Relaxed surfaces of LaSr2W2N6 (I4/mmm)

Miller indices refer to the conventional cell with roughly a = 4.0 Å, c = 20.2 Å. A slab's termination, or an adsorbate's site, needn't be the most stable one. Unless it was free, the lattice is the bulk crystal's, which may come from another functional.

A (001) slab (1 La, 6 N, 2 Sr and 2 W atoms), relaxed in r2SCAN:
11
Lattice="3.9671 0 0 0 3.9671 0 0 0 23.4767" pbc="T T F"
N 0 0 7.824
Sr 1.984 1.984 8.016
W 0 0 9.635
N 1.984 0 10.023
N 0 1.984 10.023
La 1.984 1.984 11.738
N 1.984 0 13.453
N 0 1.984 13.453
W 0 0 13.841
Sr 1.984 1.984 15.461
N 0 0 15.653
